Relaxed structures from a DFT study of an O vacancy in a stack of amorphous SiO2 between TiN(001) electrodes with 1.7 more O per nm²

They can include metastable forms and reference structures, such as a clean host or a free molecule. Learned potentials proposed many of the starting structures, and made any amorphous part.

A periodic cell (N65O91Si44Ti65), relaxed in r2SCAN:
265
Lattice="10.79 0 0 0 10.79 0 -0.142 -1.2255 29.3194" pbc="T T T"
N 3.228 2.706 0.045
N 4.897 5.179 0.035
N 2.388 6.899 0.027
Ti 4.425 7.326 0.05
N 3.998 9.343 0.04
N 1.544 0.222 0.109
Ti 3.623 0.576 0.091
N 5.739 1.041 0.112
Ti 7.824 1.397 0.123
N 9.923 1.874 0.101
Ti 9.577 3.972 0.09
N 0.772 4.361 0.058
N 9.03 6.046 0.144
N 6.578 7.715 0.106
N 10.682 8.53 0.129
N 8.243 10.19 0.052
Ti 1.193 2.294 0.197
Ti 2.814 4.774 0.158
Ti 8.64 8.133 0.21
Ti 10.283 10.617 0.22
N 3.66 0.632 2.146
N 5.334 3.132 2.116
N 9.453 3.957 2.149
N 2.828 4.793 2.139
Ti 4.933 5.197 2.131
N 6.976 5.611 2.119
N 4.471 7.27 2.135
N 6.133 9.766 2.142
Ti 1.594 0.165 2.203
Ti 5.728 1.053 2.157
N 7.801 1.48 2.151
Ti 9.87 1.91 2.205
N 1.179 2.296 2.165
Ti 3.304 2.706 2.154
Ti 0.717 4.409 2.19
Ti 9.038 6.001 2.191
N 0.332 6.448 2.154
Ti 2.408 6.915 2.166
Ti 6.522 7.668 2.182
N 8.632 8.107 2.189
Ti 10.757 8.494 2.216
N 1.989 8.936 2.156
Ti 4.038 9.347 2.15
Ti 8.195 10.202 2.197
N 10.288 10.597 2.196
Ti 7.378 3.549 2.269
Ti 3.669 0.64 4.231
N 1.587 0.214 4.295
N 5.72 1.047 4.272
Ti 7.79 1.443 4.298
N 9.881 1.883 4.317
Ti 1.185 2.295 4.311
N 3.243 2.71 4.264
Ti 5.29 3.133 4.311
N 7.392 3.552 4.285
Ti 9.482 3.972 4.261
N 0.751 4.38 4.296
Ti 2.825 4.791 4.254
N 4.896 5.205 4.262
Ti 6.954 5.632 4.256
N 9.046 6.03 4.303
Ti 0.339 6.45 4.301
N 2.4 6.872 4.283
Ti 4.473 7.277 4.277
N 6.547 7.697 4.29
Ti 8.63 8.106 4.313
N 10.716 8.505 4.3
N 4.064 9.355 4.284
Ti 6.149 9.757 4.291
N 8.211 10.172 4.298
Ti 10.283 10.575 4.299
Ti 1.988 8.937 4.362
Ti 9.875 1.896 6.348
N 10.29 -0.202 6.422
Ti 1.616 0.213 6.408
N 3.662 0.65 6.436
Ti 5.716 1.047 6.387
N 7.803 1.474 6.43
N 1.155 2.293 6.382
Ti 3.21 2.696 6.359
N 5.317 3.14 6.4
Ti 7.433 3.579 6.395
Ti 0.689 4.374 6.413
N 2.818 4.791 6.407
Ti 4.93 5.228 6.39
N 6.97 5.617 6.444
Ti 9.022 5.979 6.414
Ti 2.417 6.87 6.397
N 4.474 7.287 6.424
Ti 6.536 7.669 6.392
N 8.63 8.089 6.413
Ti 10.715 8.497 6.403
N 2 8.935 6.445
Ti 4.079 9.384 6.41
N 6.143 9.764 6.418
Ti 8.197 10.179 6.394
N 9.459 3.937 6.469
N 0.327 6.437 6.457
Ti 10.264 -0.342 8.44
Ti 7.74 1.446 8.423
Ti 1.256 2.297 8.399
N 3.23 2.749 8.399
Ti 5.289 3.152 8.372
Ti 2.841 4.782 8.424
Ti 8.619 8.072 8.406
N 1.595 0.211 8.491
N 5.746 1.079 8.523
N 7.378 3.556 8.522
N 0.726 4.316 8.451
N 4.878 5.215 8.535
N 9.026 6.036 8.549
N 2.439 6.861 8.503
Ti 4.465 7.288 8.463
N 6.543 7.686 8.45
Ti 2.008 8.96 8.464
N 4.063 9.413 8.499
N 8.23 10.172 8.482
Ti 0.37 6.449 8.649
N 10.701 8.489 8.55
Ti 6.162 9.783 8.575
Ti 3.705 0.714 8.723
Ti 9.384 4.099 8.833
Ti 6.901 5.651 8.765
N 9.819 1.779 9.038
O 6.34 9.627 10.441
O 1.149 2.089 10.539
O 0.627 6.077 10.475
O 3.639 1.427 10.59
Si 10.423 1.46 10.609
O 6.836 5.876 10.629
O 10.495 -0.214 10.696
O 9.325 4.154 10.737
O 2.646 4.092 10.889
O 4.166 8.039 10.903
O 1.766 8.788 10.94
Si 2.605 2.447 11.258
Si 1.525 5.21 11.472
Si 5.438 8.946 11.527
Si 0.666 9.716 11.722
O 8.536 7.579 11.835
Si 2.838 7.866 11.841
O 9.852 2.022 12.01
Si 7.16 6.676 11.966
Si 9.873 3.669 12.171
O 2.457 6.344 12.173
O 0.569 4.311 12.419
O 6.092 7.788 12.428
O 4.909 10.099 12.53
O 1.407 0.037 12.573
O 10.702 8.716 12.696
O 2.51 2.277 12.887
Si 9.376 7.96 13.17
O 7.28 5.735 13.281
O 3.035 8.545 13.302
O 9.094 3.964 13.563
Si 2.031 0.968 13.73
Si 4.084 9.675 13.848
O 9.729 6.539 13.874
Si 8.594 5.384 14.146
O 8.632 8.942 14.232
O 3.283 0.177 14.397
O 0.905 1.2 14.864
O 5.083 9.047 14.936
O 8.28 5.451 15.73
Si 8.777 9.219 15.837
O 9.968 -0.468 16.12
Si 0.446 0.574 16.304
Si 5.673 9.116 16.434
O 7.258 9.612 16.378
O 9.311 7.826 16.481
Si 9.123 6.26 16.865
O 1.832 0.003 16.951
O 10.466 5.379 17.099
O 5.676 7.641 17.127
O -0.077 1.794 17.227
O 4.531 10.009 17.218
Si 3.012 -0.671 17.848
O 2.361 8.632 18.067
O 8.412 6.309 18.309
O 1.784 5.898 18.361
Si 0.442 4.922 18.48
Si 10.606 2.411 18.725
Si 5.553 7.245 18.699
O 6.06 5.711 18.922
Si 2.457 7.271 18.943
O 3.286 0.237 19.181
O 9.021 2.282 19.191
O 4.032 7.099 19.201
O 6.242 8.528 19.48
O 6.923 0.494 19.699
O 0.631 1.398 19.729
O 10.388 5.453 19.787
Si 8.952 6.2 19.832
O 6.674 3.151 19.934
Si 7.714 1.89 20.103
Si 6.456 4.752 20.174
O 1.781 7.599 20.388
O 9.141 7.679 20.402
Si 6.383 9.881 20.41
O 7.881 5.341 20.692
O 10.162 -0.752 20.786
Si 3.493 0.226 20.802
O 2.431 5.075 20.944
O 4.884 -0.629 21.039
Si 0.526 0.383 21.007
O 5.264 4.963 21.237
O 1.999 -0.265 21.304
Si 9.109 8.948 21.386
O 7.581 9.512 21.463
O 8.206 1.671 21.646
Si 1.974 6.544 21.591
O 3.708 1.61 21.657
Si 3.806 5.115 21.875
O 0.012 1.27 22.256
O 3.406 6.621 22.432
O 0.689 6.573 22.515
Si 9.339 1.675 22.815
O 9.609 8.449 22.848
O 3.643 3.966 22.962
Si 3.693 2.366 23.106
O 9.086 5.887 23.184
O 9.482 3.203 23.324
Si 10.211 7.038 23.392
O 7.078 4.105 23.715
O 5.152 2.143 23.839
O 2.328 2.04 23.937
Si 8.657 4.487 23.871
O 8.998 0.613 24.02
Si 6.116 3.161 24.651
O -0.034 7.23 24.903
O 3.889 0.131 25.114
O 1.773 9.236 25.053
Si 1.437 2.17 25.287
O 9.075 4.721 25.408
Si 9.678 0.234 25.471
O 0.3 1.036 25.463
O 0.674 3.571 25.507
O 5.127 4.154 25.476
O 4.126 8.238 25.528
O 6.277 6.596 25.574
O 7.133 2.429 25.674
Si 3.217 9.54 25.685
Si 0.546 8.445 25.813
O 10.083 9.502 25.869
Si 10.22 4.16 26.385
Si 5.788 5.267 26.427
Si 5.283 7.579 26.425
O 2.494 1.966 26.515
O 8.607 0.629 26.643
Si 3.746 0.93 26.569
Si 7.957 2.103 27.028
O 3.238 -0.553 27.24
O 9.394 2.965 27.209
O 4.635 6.204 27.231
O 1.206 7.985 27.212
O 4.994 1.595 27.258
O 6.881 4.632 27.376
O -0.004 5.225 27.407
O 5.985 8.611 27.384
N 7.376 2.144 28.667
Ti 1.713 7.738 29.042
Ti 5.105 1.863 29.176
Ti 6.833 4.506 29.279
Ti 0.189 5.254 29.27
Ti 6.058 8.545 29.287

A periodic cell (N65O91Si44Ti65, net moment 0.3 μB), relaxed in HSE06:
265
Lattice="10.79 0 0 0 10.79 0 -0.142 -1.2255 29.3194" pbc="T T T"
Ti 6.993 5.79 0.009
Ti 0.329 6.48 0.015
Ti 6.238 9.752 0.026
N 1.534 0.209 0.144
Ti 3.623 0.558 0.147
N 3.222 2.695 0.063
Ti 9.602 3.927 0.127
N 0.77 4.343 0.098
N 4.886 5.169 0.081
N 2.38 6.915 0.057
Ti 4.361 7.335 0.087
N 6.588 7.717 0.149
N 3.964 9.329 0.07
N 8.25 10.193 0.067
N 5.745 1.038 0.152
Ti 7.787 1.375 0.164
N 9.928 1.871 0.155
Ti 1.219 2.3 0.239
Ti 2.802 4.75 0.21
N 9.014 6.047 0.181
N 10.685 8.53 0.167
Ti 8.649 8.163 0.254
Ti 10.266 10.621 0.284
N 5.329 3.128 2.144
N 6.975 5.61 2.123
N 4.472 7.258 2.142
Ti 1.616 0.14 2.229
N 3.663 0.631 2.16
Ti 5.702 1.043 2.178
N 7.793 1.478 2.175
N 1.176 2.291 2.182
Ti 3.305 2.705 2.17
N 9.442 3.953 2.151
Ti 0.688 4.41 2.225
N 2.823 4.789 2.161
Ti 4.953 5.194 2.155
Ti 9.019 5.98 2.224
N 0.324 6.44 2.165
Ti 2.412 6.924 2.207
Ti 6.505 7.647 2.221
N 8.634 8.105 2.211
N 1.981 8.93 2.192
Ti 4.017 9.342 2.18
N 6.127 9.762 2.159
Ti 8.188 10.208 2.217
N 10.286 10.597 2.225
Ti 9.868 1.927 2.256
Ti 7.377 3.547 2.297
Ti -0.008 8.489 2.254
Ti 3.68 0.647 4.195
Ti 9.5 3.954 4.244
Ti 2.821 4.759 4.235
Ti 6.949 5.643 4.246
N 1.58 0.212 4.302
N 5.715 1.038 4.273
Ti 7.774 1.409 4.323
N 9.88 1.878 4.323
N 3.239 2.696 4.275
Ti 5.25 3.142 4.327
N 7.389 3.549 4.293
N 0.749 4.375 4.311
N 4.889 5.204 4.255
N 9.05 6.027 4.305
Ti 0.341 6.462 4.282
N 2.388 6.877 4.294
Ti 4.446 7.262 4.275
N 6.539 7.697 4.293
Ti 8.63 8.14 4.345
N 10.715 8.502 4.303
N 4.059 9.352 4.294
Ti 6.182 9.736 4.275
N 8.208 10.172 4.313
Ti 10.248 10.555 4.28
Ti 1.221 2.291 4.35
Ti 1.971 8.958 4.41
Ti 9.849 1.899 6.327
N 10.278 -0.206 6.43
Ti 1.636 0.194 6.393
N 3.665 0.657 6.428
Ti 5.731 1.056 6.387
N 7.792 1.469 6.411
N 1.142 2.288 6.378
Ti 3.2 2.669 6.353
N 5.318 3.133 6.38
Ti 7.451 3.58 6.372
Ti 0.659 4.383 6.4
N 2.815 4.781 6.405
Ti 4.949 5.207 6.367
N 6.964 5.616 6.442
Ti 8.997 5.96 6.379
Ti 2.434 6.891 6.366
N 4.473 7.276 6.41
Ti 6.515 7.657 6.368
N 8.626 8.08 6.395
Ti 10.727 8.491 6.388
N 1.998 8.927 6.442
Ti 4.062 9.391 6.39
N 6.146 9.76 6.409
Ti 8.178 10.17 6.385
N 9.461 3.933 6.462
N 0.326 6.433 6.452
Ti 5.267 3.165 8.336
Ti 7.738 1.427 8.386
Ti 1.287 2.275 8.363
N 3.241 2.749 8.392
N 0.724 4.309 8.41
Ti 2.841 4.77 8.386
Ti 4.469 7.242 8.415
N 6.529 7.684 8.421
Ti 8.62 8.079 8.364
Ti 2.006 8.985 8.417
Ti 10.232 10.426 8.429
N 1.593 0.208 8.47
N 5.74 1.07 8.503
N 7.389 3.556 8.484
N 4.876 5.223 8.515
N 9.03 6.026 8.516
N 2.443 6.854 8.456
N 10.697 8.486 8.537
N 4.064 9.413 8.464
N 8.222 10.168 8.468
Ti 0.372 6.461 8.617
Ti 6.147 9.758 8.556
Ti 3.733 0.74 8.723
Ti 6.902 5.659 8.733
Ti 9.379 4.125 8.806
N 9.811 1.768 9.006
O 0.651 6.068 10.424
O 6.311 9.61 10.41
O 1.144 2.098 10.505
O 3.627 1.427 10.572
Si 10.421 1.468 10.572
O 6.851 5.881 10.59
O 10.495 -0.206 10.669
O 9.333 4.152 10.691
O 2.648 4.091 10.877
O 4.136 8.046 10.89
O 1.745 8.787 10.946
Si 2.594 2.449 11.237
Si 1.527 5.211 11.445
Si 5.416 8.934 11.503
Si 0.65 9.724 11.71
O 8.511 7.592 11.825
Si 2.821 7.87 11.838
Si 7.149 6.672 11.938
O 9.846 2.03 11.971
Si 9.87 3.673 12.13
O 2.441 6.347 12.162
O 0.56 4.318 12.382
O 6.066 7.767 12.392
O 4.911 10.088 12.514
O 1.389 0.042 12.562
O 10.667 8.737 12.676
O 2.498 2.275 12.863
O 7.269 5.729 13.25
Si 9.35 7.976 13.156
O 3.033 8.545 13.297
O 9.088 3.975 13.515
Si 2.026 0.969 13.712
O 9.707 6.553 13.849
Si 4.084 9.676 13.831
Si 8.585 5.387 14.112
O 8.617 8.958 14.221
O 3.284 0.183 14.366
O 0.911 1.194 14.855
O 5.082 9.064 14.925
O 8.287 5.446 15.699
Si 8.77 9.229 15.824
O 9.967 -0.467 16.11
Si 0.446 0.572 16.294
Si 5.669 9.133 16.422
O 7.254 9.626 16.366
O 9.301 7.83 16.453
Si 9.127 6.263 16.83
O 1.828 0.003 16.948
O 10.476 5.394 17.066
O 5.675 7.659 17.113
O -0.075 1.796 17.207
O 4.523 10.018 17.204
Si 3.011 -0.661 17.846
O 2.362 8.645 18.076
O 1.785 5.903 18.346
O 8.416 6.305 18.271
Si 0.441 4.932 18.449
Si 10.604 2.42 18.7
Si 5.551 7.262 18.683
O 6.067 5.734 18.91
Si 2.458 7.272 18.932
O 3.298 0.249 19.175
O 9.021 2.29 19.163
O 4.032 7.097 19.172
O 6.231 8.548 19.463
O 6.927 0.514 19.698
O 0.626 1.415 19.709
O 10.384 5.46 19.75
Si 8.957 6.218 19.791
O 6.694 3.178 19.918
Si 7.723 1.909 20.087
Si 6.47 4.776 20.158
O 9.158 7.702 20.341
O 1.793 7.585 20.383
Si 6.389 9.895 20.396
O 7.889 5.378 20.67
O 10.175 -0.74 20.781
Si 3.504 0.24 20.798
O 2.456 5.069 20.938
O 4.894 -0.614 21.028
Si 0.531 0.402 20.988
O 5.282 4.981 21.225
O 2.004 -0.241 21.285
Si 9.122 8.947 21.354
O 7.595 9.511 21.433
O 8.226 1.7 21.625
Si 1.985 6.528 21.583
O 3.728 1.604 21.681
Si 3.827 5.117 21.868
O 0.021 1.293 22.233
O 3.41 6.614 22.427
O 0.691 6.542 22.494
Si 9.351 1.691 22.798
O 9.616 8.42 22.806
O 3.68 3.967 22.951
Si 3.723 2.372 23.122
O 9.096 5.878 23.221
O 9.492 3.206 23.336
Si 10.226 7.027 23.378
O 7.101 4.102 23.773
O 5.173 2.152 23.865
Si 8.678 4.48 23.913
O 9.01 0.618 23.991
O 2.364 2.066 23.965
Si 6.131 3.16 24.696
O 0.002 7.242 24.877
O 1.813 9.23 25.083
O 3.917 0.131 25.166
Si 1.458 2.171 25.303
Si 9.697 0.241 25.436
O 0.316 1.041 25.421
O 9.109 4.703 25.445
O 5.137 4.152 25.514
O 0.697 3.566 25.556
O 6.286 6.586 25.641
O 4.154 8.235 25.575
O 7.134 2.425 25.727
Si 3.25 9.538 25.723
Si 0.559 8.454 25.798
O 10.102 9.508 25.818
Si 10.242 4.145 26.436
O 2.485 1.938 26.546
Si 5.783 5.257 26.479
Si 5.296 7.572 26.485
O 8.647 0.629 26.62
Si 3.747 0.921 26.62
Si 7.982 2.076 27.059
O 1.171 7.989 27.222
O 3.247 -0.565 27.277
O 4.979 1.599 27.316
O 9.41 2.952 27.254
O 4.633 6.198 27.281
O 6.862 4.622 27.437
O 5.99 8.595 27.449
O 0.008 5.197 27.471
N 7.409 2.083 28.692
Ti 1.675 7.744 29.02
Ti 5.068 1.871 29.221
